Relaxed structures from a DFT study of H on O's site in a stack of orthorhombic Hf0.5Zr0.5O2 between TiN(111) electrodes

They can include metastable forms and reference structures, such as a clean host or a free molecule. Learned potentials proposed many of the starting structures, and made any amorphous part.

A periodic cell (HHf36N60O143Ti80Zr36, net moment 1.9 μB), relaxed in r2SCAN:
356
Lattice="15.1531 0 0 0 10.5307 0 -2.4378 1.1262 24.9902" pbc="T T T"
Ti 8.741 0.139 0.002
Ti 11.772 0.071 0.001
Ti 1.094 2.742 0.043
Ti 4.08 2.834 0.028
Ti 10.152 2.753 0.022
Ti 1.092 8.011 0.043
Ti 4.096 8.095 0.02
Ti 2.662 0.159 0.084
Ti 2.652 5.421 0.075
N 10.212 6.285 1.003
N 1.108 1.008 1.145
N 10.245 1.009 1.087
N 13.251 1.04 1.096
N 4.146 1.065 1.129
N 7.175 1.07 1.055
N 2.595 3.663 1.144
N 5.64 3.711 1.082
N 8.685 3.684 1.067
N 11.719 3.654 1.067
N 14.736 3.654 1.101
N 1.112 6.277 1.145
N 4.138 6.327 1.132
N 7.166 6.331 1.073
N 13.234 6.285 1.072
N 2.6 8.927 1.149
N 8.686 8.926 1.072
N 11.737 8.903 1.093
N 14.75 8.925 1.126
N 5.646 8.968 1.103
Ti 10.21 4.568 2.244
Ti 8.682 7.173 2.237
Ti 2.615 1.931 2.339
Ti 5.647 1.937 2.265
Ti 8.681 1.915 2.277
Ti 11.734 1.915 2.272
Ti 14.742 1.904 2.326
Ti 1.108 4.542 2.327
Ti 7.177 4.541 2.269
Ti 13.239 4.523 2.278
Ti 4.137 4.562 2.334
Ti 2.616 7.19 2.349
Ti 5.654 7.208 2.275
Ti 11.729 7.18 2.261
Ti 14.741 7.16 2.325
Ti 1.098 9.811 2.336
Ti 4.151 9.824 2.333
Ti 7.176 9.813 2.269
Ti 10.212 9.822 2.298
Ti 13.242 9.785 2.299
N 5.661 0.173 3.521
N 8.699 0.162 3.508
N 7.176 2.802 3.505
N 10.21 2.794 3.512
N 13.229 2.792 3.545
N 5.659 5.442 3.532
N 8.696 5.43 3.496
N 11.717 5.419 3.511
N 10.21 8.047 3.507
N 13.226 8.049 3.548
N 7.182 8.057 3.512
N 11.726 10.686 3.532
N 1.099 2.789 3.578
N 4.133 2.796 3.558
N 2.617 5.42 3.581
N 14.739 5.419 3.561
N 1.098 8.053 3.582
N 4.136 8.051 3.562
N 2.612 10.679 3.574
N 14.739 10.688 3.57
Ti 7.182 1.03 4.705
Ti 8.705 3.683 4.726
Ti 7.176 6.293 4.734
Ti 10.202 6.32 4.746
Ti 8.702 8.938 4.716
Ti 1.113 1.022 4.844
Ti 4.128 1.028 4.778
Ti 10.21 1.049 4.757
Ti 13.205 1.013 4.799
Ti 5.66 3.647 4.76
Ti -0.414 3.675 4.789
Ti 2.619 3.679 4.82
Ti 11.706 3.664 4.776
Ti 1.123 6.292 4.839
Ti 4.141 6.288 4.829
Ti 13.203 6.279 4.78
Ti -0.416 8.939 4.798
Ti 2.636 8.931 4.834
Ti 5.657 8.919 4.767
Ti 11.704 8.932 4.796
N 5.696 1.916 5.926
N 8.697 1.903 5.932
N 10.201 4.535 5.941
N 7.2 4.558 5.915
N 8.699 7.173 5.923
N 7.189 9.843 5.914
N 10.191 9.797 5.938
N -0.433 1.907 6.008
N 2.634 1.876 6.011
N 11.717 1.941 5.967
N 4.167 4.527 6.001
N 1.107 4.551 6.008
N 13.176 4.579 5.999
N 2.632 7.148 6.016
N -0.44 7.173 5.997
N 5.683 7.179 5.976
N 11.71 7.199 5.968
N 1.088 9.809 6.013
N 4.162 9.792 5.97
N 13.169 9.845 6.011
Ti 7.213 2.817 7.027
Ti 7.221 8.086 7.028
Ti 5.647 10.723 7.022
Ti 4.204 2.761 7.096
Ti 10.207 2.751 7.115
Ti 13.247 2.852 7.092
Ti -0.46 5.407 7.11
Ti 5.741 5.397 7.058
Ti 8.707 5.388 7.075
Ti 11.625 5.492 7.089
Ti 10.196 8.021 7.117
Ti 4.207 8.063 7.148
Ti 13.234 8.114 7.089
Ti -0.493 10.677 7.135
Ti 8.697 10.656 7.062
Ti 11.61 10.767 7.099
Ti 1.099 2.806 7.151
Ti 2.646 5.36 7.197
Ti 1.079 8.065 7.151
Ti 2.671 10.596 7.18
O 5.813 9.033 8.138
O 5.776 3.543 8.213
O 1.226 1.103 8.357
O -0.572 3.5 8.445
O 8.706 3.581 8.428
O 1.133 6.385 8.383
O 8.682 8.89 8.426
O 4.235 0.955 8.472
O 9.948 1.007 8.487
O 9.976 6.268 8.472
O -0.599 8.755 8.456
H 6.18 6.17 8.643
Zr 2.712 2.252 9.543
Zr 10.42 4.497 9.612
Zr 0.694 4.723 9.59
Zr 7.998 7.1 9.617
Zr 2.61 7.545 9.582
Zr 10.403 9.744 9.592
Zr 0.687 9.998 9.581
Zr 8.097 1.873 9.73
Zr 13.129 1.741 9.831
Zr 5.139 4.677 9.766
Zr 13.099 7.064 9.823
Zr 4.839 9.66 9.806
O 6.652 0.632 10.604
O 6.712 3.232 10.723
O 11.753 3.215 10.701
O 6.54 8.486 10.714
O 11.699 8.477 10.705
O 11.708 0.57 10.801
O 11.714 5.848 10.793
O 6.669 5.884 10.827
O 1.766 0.749 10.995
O 1.456 3.303 10.958
O -0.817 5.602 11.035
O 1.757 5.982 11.028
O 1.316 8.576 11.025
O 9.17 0.51 11.081
O 4.065 2.986 11.09
O 9.236 3.134 11.117
O 9.192 5.751 11.076
O 9.135 8.375 11.105
O -0.82 10.845 11.088
O 3.925 8.2 11.273
O -1.06 2.869 11.387
O 13.999 8.085 11.475
O 4.359 5.501 11.608
O 4.358 10.76 11.573
Hf 7.723 9.749 11.915
Hf 10.581 1.849 12.043
Hf 5.531 1.857 11.977
Hf 12.907 4.439 12.028
Hf 7.794 4.502 11.999
Hf 10.535 7.12 12.016
Hf 5.497 7.129 12.063
Hf 12.884 9.697 12.054
Hf 0.488 1.827 12.198
Hf 2.744 4.475 12.168
Hf 0.469 7.079 12.216
Hf 2.7 9.733 12.16
O 6.891 0.683 13.226
O 11.9 0.635 13.312
O 6.469 3.312 13.267
O 11.531 3.276 13.277
O 6.89 5.947 13.319
O 11.902 5.903 13.292
O 11.5 8.543 13.28
O 6.464 8.595 13.273
O 1.442 3.194 13.462
O 1.781 5.822 13.498
O 1.419 8.46 13.495
O 1.768 11.097 13.488
O 8.849 9.271 13.726
O 9.528 1.373 13.786
O -1.245 3.986 13.848
O 8.869 3.995 13.766
O 9.522 6.631 13.783
O -0.608 1.303 13.902
O 4.532 1.433 13.892
O 3.79 3.973 13.922
O -0.609 6.559 13.927
O -1.269 9.262 13.882
O 3.776 9.251 13.936
O 4.531 6.695 13.959
Zr 5.46 10.16 14.55
Zr 7.837 2.246 14.561
Zr 12.894 2.218 14.621
Zr 5.472 4.882 14.581
Zr 10.527 4.861 14.586
Zr 7.837 7.521 14.567
Zr 12.883 7.493 14.606
Zr 10.492 10.114 14.583
Zr 2.843 2.184 14.725
Zr 2.826 7.464 14.738
Zr 0.401 4.811 14.753
Zr 0.398 10.081 14.75
O 6.863 0.859 15.85
O 11.88 0.86 15.894
O 6.493 3.502 15.854
O 11.527 3.492 15.87
O 6.876 6.124 15.884
O 11.887 6.126 15.881
O 6.478 8.771 15.852
O 11.519 8.756 15.868
O 1.766 0.877 16.009
O 1.436 3.498 16.029
O 1.766 6.144 16.019
O 1.426 8.77 16.044
O 8.878 2.827 16.349
O 8.881 8.1 16.336
O -1.222 2.817 16.401
O 3.834 2.826 16.45
O 4.448 5.44 16.38
O 9.506 5.443 16.371
O -1.233 8.076 16.41
O 4.439 10.72 16.354
O 9.488 10.714 16.367
O -0.617 5.448 16.492
O 3.823 8.094 16.464
O -0.626 10.721 16.485
Hf 5.508 1.906 17.107
Hf 10.515 1.907 17.136
Hf 7.841 4.533 17.135
Hf 5.502 7.172 17.107
Hf 10.522 7.176 17.124
Hf 7.824 9.803 17.128
Hf 12.866 4.529 17.166
Hf 2.807 4.553 17.224
Hf 2.812 9.821 17.221
Hf 12.859 9.795 17.164
Hf 0.421 1.908 17.261
Hf 0.415 7.176 17.268
O 6.506 3.241 18.41
O 11.509 3.274 18.432
O 6.834 5.884 18.442
O 11.863 5.908 18.437
O 6.492 8.512 18.423
O 11.507 8.534 18.428
O 6.827 11.152 18.439
O 1.746 5.826 18.528
O 1.746 11.096 18.518
O 11.854 11.165 18.453
O 1.44 3.199 18.588
O 1.442 8.465 18.596
O 4.439 1.354 18.787
O 4.439 6.626 18.786
O 9.474 1.391 18.88
O -1.261 3.988 18.912
O 3.828 3.967 18.927
O 8.842 4.002 18.928
O 9.476 6.641 18.859
O 3.827 9.242 18.932
O -1.261 9.257 18.91
O 8.838 9.271 18.888
O -0.622 1.356 19.006
O -0.621 6.622 19.014
Zr 7.837 2.232 19.744
Zr 12.865 2.25 19.721
Zr 5.454 4.875 19.673
Zr 10.486 4.9 19.694
Zr 7.84 7.479 19.705
Zr 12.86 7.522 19.718
Zr 5.443 10.152 19.687
Zr 10.467 10.154 19.706
Zr 2.878 2.169 19.777
Zr 0.382 4.818 19.794
Zr 2.889 7.436 19.782
Zr 0.386 10.082 19.787
O 1.699 0.956 21.042
O 6.431 3.553 21.005
O 11.412 3.547 21.057
O 4.2 5.779 21.118
O 1.706 6.219 21.058
O 6.767 6.156 21.104
O 11.881 6.178 21.06
O 6.424 8.791 21.064
O 11.441 8.822 21.052
O 4.18 11.043 21.128
O 6.736 11.433 21.101
O 11.901 11.448 21.087
O 1.407 3.595 21.241
O 1.399 8.858 21.243
O 8.924 8.206 21.331
O -1.264 2.977 21.408
O 3.868 3.092 21.429
O 9.401 5.626 21.374
O -1.256 8.242 21.407
O 3.863 8.344 21.437
O 9.414 10.916 21.364
O 8.846 2.93 21.478
O -0.719 5.524 21.489
O -0.706 10.791 21.489
Hf 7.891 9.803 22.12
Hf 0.28 1.941 22.176
Hf 5.329 1.998 22.219
Hf 7.877 4.623 22.17
Hf 2.849 4.74 22.237
Hf 0.272 7.192 22.189
Hf 5.347 7.229 22.222
Hf 2.832 9.972 22.225
Hf 10.487 2.013 22.269
Hf 12.788 4.641 22.278
Hf 10.469 7.262 22.277
Hf 12.81 9.893 22.261
O 12.202 3.032 23.623
O 11.083 5.646 23.586
O 4.603 5.676 23.615
O 12.222 8.304 23.622
O 10.978 10.939 23.622
O 4.733 11.054 23.643
O 6.345 3.044 23.667
O 1.631 5.742 23.673
O 1.628 11.021 23.66
O 7.765 10.992 23.771
O 0.202 3.043 23.858
O 0.215 8.322 23.859
Ti 10.781 3.92 24.92
Ti 4.726 4.002 24.924
Ti 9.311 6.494 24.915
Ti 6.192 6.568 24.93
Ti 10.841 9.193 24.937
Ti 4.68 9.27 24.923
Ti 3.208 1.287 24.986
Ti 12.324 1.286 24.968
Ti 3.223 6.584 24.972
Ti 12.343 6.558 24.955
Ti 7.789 9.201 24.987

A periodic cell (HHf36N60O143Ti80Zr36, net moment 1.8 μB), relaxed in r2SCAN:
356
Lattice="15.1531 0 0 0 10.5307 0 -2.4378 1.1262 24.9902" pbc="T T T"
Ti 8.74 0.142 0.003
Ti 11.77 0.075 0.002
Ti 1.092 2.747 0.044
Ti 4.077 2.837 0.028
Ti 10.148 2.758 0.021
Ti 1.09 8.016 0.044
Ti 4.094 8.099 0.022
Ti 10.226 8.081 -0.002
Ti 2.661 0.162 0.087
Ti 2.65 5.423 0.074
N 10.21 6.289 1.004
N 1.105 1.013 1.146
N 10.245 1.014 1.087
N 13.249 1.045 1.096
N 4.144 1.071 1.13
N 7.173 1.075 1.055
N 2.592 3.666 1.146
N 5.638 3.714 1.078
N 8.685 3.689 1.065
N 11.717 3.658 1.067
N 14.734 3.659 1.103
N 1.109 6.282 1.145
N 4.136 6.333 1.13
N 7.165 6.335 1.072
N 13.232 6.29 1.074
N 8.684 8.931 1.073
N 11.734 8.909 1.096
N 14.748 8.931 1.127
N 5.645 8.974 1.104
N 2.598 8.932 1.151
Ti 10.209 4.574 2.248
Ti 8.682 7.179 2.237
Ti 2.611 1.936 2.34
Ti 5.645 1.94 2.273
Ti 8.681 1.918 2.273
Ti 11.732 1.92 2.273
Ti 14.737 1.909 2.328
Ti 1.107 4.547 2.328
Ti 7.177 4.542 2.264
Ti 13.238 4.53 2.279
Ti 4.134 4.566 2.329
Ti 2.616 7.197 2.349
Ti 5.652 7.213 2.274
Ti 11.726 7.186 2.263
Ti 14.739 7.165 2.328
Ti 1.098 9.817 2.337
Ti 4.151 9.83 2.333
Ti 7.174 9.817 2.273
Ti 10.208 9.828 2.304
Ti 13.24 9.79 2.299
N 5.661 0.177 3.528
N 8.698 0.165 3.513
N 11.725 0.161 3.534
N 7.177 2.806 3.503
N 10.209 2.799 3.513
N 13.227 2.798 3.546
N 5.656 5.447 3.521
N 8.696 5.437 3.495
N 11.715 5.426 3.513
N 7.181 8.064 3.514
N 10.208 8.053 3.51
N 14.738 0.164 3.571
N 1.096 2.795 3.579
N 4.13 2.8 3.557
N 2.613 5.424 3.578
N 14.737 5.425 3.562
N 1.096 8.06 3.581
N 4.136 8.059 3.565
N 13.224 8.055 3.55
N 2.613 10.687 3.578
Ti 7.189 1.045 4.697
Ti 8.7 3.688 4.723
Ti 7.17 6.297 4.721
Ti 8.695 8.934 4.734
Ti 1.109 1.03 4.844
Ti 4.125 1.04 4.788
Ti 13.204 1.021 4.801
Ti 10.209 1.058 4.76
Ti -0.416 3.683 4.789
Ti 2.633 3.687 4.824
Ti 5.654 3.662 4.761
Ti 11.71 3.672 4.778
Ti 1.116 6.302 4.84
Ti 4.134 6.29 4.819
Ti 10.196 6.326 4.754
Ti 13.2 6.286 4.784
Ti -0.416 8.946 4.801
Ti 2.632 8.937 4.834
Ti 5.659 8.92 4.774
Ti 11.705 8.938 4.796
N 5.696 1.928 5.93
N 8.698 1.904 5.931
N 10.206 4.533 5.939
N 7.197 4.565 5.899
N 8.694 7.181 5.93
N 10.193 9.803 5.942
N 7.184 9.851 5.923
N -0.436 1.913 6.007
N 2.635 1.887 6.016
N 11.717 1.949 5.969
N 4.147 4.525 5.996
N 1.103 4.558 6.008
N 13.175 4.586 6.001
N -0.441 7.179 6
N 2.629 7.156 6.011
N 5.676 7.18 5.974
N 11.71 7.207 5.97
N 1.09 9.819 6.013
N 4.16 9.801 5.973
N 13.17 9.851 6.011
Ti 7.223 2.833 7.017
Ti 5.701 5.383 7
Ti 5.645 10.734 7.025
Ti 1.093 2.81 7.147
Ti 4.212 2.784 7.13
Ti 10.207 2.762 7.113
Ti 13.248 2.86 7.096
Ti -0.469 5.414 7.118
Ti 8.704 5.403 7.064
Ti 11.623 5.501 7.093
Ti 10.211 8.035 7.125
Ti 4.208 8.072 7.143
Ti 7.205 8.071 7.053
Ti 13.238 8.122 7.093
Ti -0.49 10.681 7.136
Ti 8.696 10.664 7.063
Ti 11.615 10.772 7.104
Ti 2.635 5.368 7.191
Ti 1.081 8.074 7.153
Ti 2.671 10.611 7.18
H 7.173 6.29 8.029
O 5.813 9.065 8.139
O 5.84 3.63 8.205
O 1.209 1.107 8.356
O 8.711 3.587 8.427
O 1.144 6.396 8.381
O 4.232 0.95 8.482
O 9.944 1.023 8.489
O -0.57 3.51 8.453
O 9.998 6.273 8.475
O -0.592 8.765 8.455
O 8.7 8.904 8.451
Zr 2.683 2.265 9.54
Zr 10.428 4.493 9.603
Zr 0.719 4.727 9.588
Zr 2.621 7.548 9.581
Zr 10.446 9.767 9.586
Zr 0.703 9.991 9.584
Zr 8.102 1.858 9.719
Zr 8.121 7.156 9.664
Zr 13.127 1.745 9.829
Zr 5 4.49 9.838
Zr 13.106 7.058 9.829
Zr 4.839 9.661 9.806
O 6.658 0.614 10.604
O 6.655 5.856 10.646
O 6.667 3.19 10.721
O 11.744 3.216 10.702
O 6.579 8.476 10.699
O 11.715 8.482 10.716
O 11.714 0.58 10.816
O 11.719 5.846 10.796
O 1.775 0.735 11.004
O 1.411 3.29 10.976
O -0.81 5.587 11.04
O 1.77 5.985 11.038
O 1.322 8.565 11.025
O 9.176 0.514 11.082
O 4.034 2.947 11.116
O 9.216 3.134 11.105
O 9.194 5.762 11.102
O -0.813 10.835 11.081
O 9.159 8.387 11.155
O 3.942 8.179 11.266
O -1.091 2.839 11.424
O 14.005 8.078 11.481
O 4.395 5.449 11.645
O 4.374 10.732 11.596
Hf 7.768 4.501 11.946
Hf 7.729 9.753 11.918
Hf 5.538 1.825 11.995
Hf 10.575 1.855 12.045
Hf 12.908 4.434 12.033
Hf 5.529 7.105 12
Hf 10.563 7.116 12.039
Hf 12.894 9.699 12.06
Hf 0.485 1.809 12.204
Hf 2.718 4.465 12.179
Hf 0.47 7.073 12.223
Hf 2.702 9.72 12.164
O 6.894 0.684 13.229
O 6.902 5.955 13.242
O 11.898 0.636 13.316
O 6.462 3.319 13.253
O 11.525 3.278 13.28
O 11.903 5.899 13.299
O 11.507 8.546 13.291
O 6.458 8.588 13.25
O 1.437 3.183 13.471
O 1.775 5.811 13.504
O 1.426 8.446 13.497
O 1.768 11.085 13.492
O 8.858 4.005 13.738
O 8.841 9.281 13.744
O 9.527 1.377 13.789
O 9.533 6.639 13.802
O -0.608 1.295 13.915
O 4.535 1.427 13.903
O -1.251 3.986 13.86
O 3.781 3.965 13.931
O -0.609 6.556 13.934
O 4.543 6.697 13.935
O 3.771 9.248 13.948
O -1.263 9.258 13.885
Zr 5.469 4.888 14.546
Zr 5.458 10.149 14.55
Zr 12.893 2.219 14.62
Zr 7.834 2.257 14.553
Zr 10.513 4.855 14.585
Zr 7.837 7.527 14.551
Zr 12.887 7.49 14.618
Zr 10.494 10.118 14.589
Zr 2.841 2.179 14.731
Zr 2.841 7.452 14.737
Zr 0.395 4.806 14.764
Zr 0.401 10.074 14.759
O 6.866 0.857 15.844
O 6.486 3.502 15.84
O 6.875 6.117 15.845
O 6.478 8.764 15.841
O 11.881 0.861 15.897
O 11.524 3.491 15.871
O 11.884 6.124 15.885
O 11.518 8.757 15.874
O 1.766 0.872 16.014
O 1.437 3.495 16.035
O 1.767 6.141 16.021
O 1.429 8.764 16.047
O 8.879 2.83 16.335
O 8.874 8.096 16.335
O -1.222 2.817 16.404
O 4.446 5.441 16.357
O 9.503 5.44 16.373
O -1.232 8.077 16.415
O 4.443 10.713 16.358
O 9.491 10.714 16.373
O 3.83 2.821 16.456
O -0.619 5.448 16.498
O 3.826 8.09 16.464
O -0.624 10.718 16.493
Hf 5.509 1.903 17.1
Hf 10.514 1.909 17.136
Hf 7.835 4.53 17.123
Hf 5.507 7.165 17.092
Hf 10.518 7.177 17.123
Hf 7.823 9.803 17.121
Hf 12.862 4.529 17.168
Hf 2.812 4.554 17.221
Hf 2.812 9.817 17.223
Hf 12.858 9.796 17.169
Hf 0.42 1.907 17.264
Hf 0.419 7.175 17.271
O 6.505 3.243 18.4
O 11.507 3.274 18.433
O 6.833 5.887 18.42
O 11.86 5.907 18.439
O 6.489 8.513 18.413
O 11.505 8.534 18.43
O 6.83 11.154 18.435
O 1.747 5.824 18.528
O 1.748 11.095 18.521
O 11.853 11.167 18.455
O 1.44 3.198 18.592
O 1.443 8.463 18.599
O 4.441 1.354 18.787
O 4.438 6.621 18.772
O 9.474 1.394 18.88
O -1.263 3.989 18.914
O 3.83 3.966 18.925
O 8.838 4.003 18.919
O 9.475 6.642 18.861
O 3.827 9.238 18.934
O -1.263 9.258 18.915
O 8.836 9.274 18.884
O -0.622 1.357 19.01
O -0.62 6.622 19.016
Zr 7.835 2.234 19.739
Zr 12.864 2.251 19.723
Zr 5.457 4.877 19.663
Zr 10.481 4.899 19.694
Zr 7.838 7.484 19.698
Zr 12.86 7.521 19.719
Zr 5.444 10.154 19.682
Zr 10.466 10.154 19.707
Zr 2.879 2.169 19.776
Zr 0.381 4.818 19.794
Zr 2.894 7.432 19.78
Zr 0.386 10.083 19.79
O 1.7 0.957 21.043
O 6.429 3.553 20.998
O 11.411 3.548 21.058
O 4.201 5.779 21.11
O 1.707 6.221 21.058
O 6.768 6.155 21.091
O 11.879 6.179 21.062
O 6.422 8.792 21.059
O 11.439 8.823 21.054
O 4.182 11.04 21.127
O 6.736 11.433 21.098
O 11.9 11.449 21.09
O 1.405 3.597 21.244
O 1.396 8.86 21.246
O 8.92 8.207 21.328
O -1.265 2.98 21.41
O 3.865 3.09 21.431
O 9.401 5.625 21.375
O -1.257 8.243 21.409
O 3.858 8.34 21.44
O 9.414 10.915 21.365
O 8.844 2.93 21.473
O -0.719 5.527 21.49
O -0.705 10.794 21.492
Hf 7.889 9.804 22.119
Hf 0.281 1.945 22.176
Hf 5.329 1.997 22.217
Hf 7.875 4.622 22.167
Hf 2.85 4.743 22.235
Hf 0.272 7.194 22.189
Hf 5.349 7.228 22.217
Hf 2.831 9.972 22.225
Hf 10.485 2.014 22.268
Hf 12.788 4.643 22.277
Hf 10.466 7.263 22.275
Hf 12.811 9.893 22.26
O 12.2 3.037 23.625
O 4.596 5.676 23.61
O 11.079 5.652 23.588
O 12.223 8.31 23.625
O 10.973 10.945 23.626
O 4.732 11.058 23.645
O 6.343 3.047 23.665
O 1.629 5.745 23.673
O 1.628 11.025 23.662
O 7.762 10.994 23.77
O 0.2 3.044 23.86
O 0.212 8.326 23.86
Ti 10.779 3.926 24.92
Ti 4.723 4.006 24.923
Ti 9.31 6.5 24.916
Ti 6.19 6.574 24.924
Ti 10.838 9.197 24.938
Ti 4.677 9.275 24.924
Ti 3.206 1.293 24.987
Ti 12.321 1.292 24.969
Ti 3.222 6.592 24.968
Ti 12.339 6.565 24.955
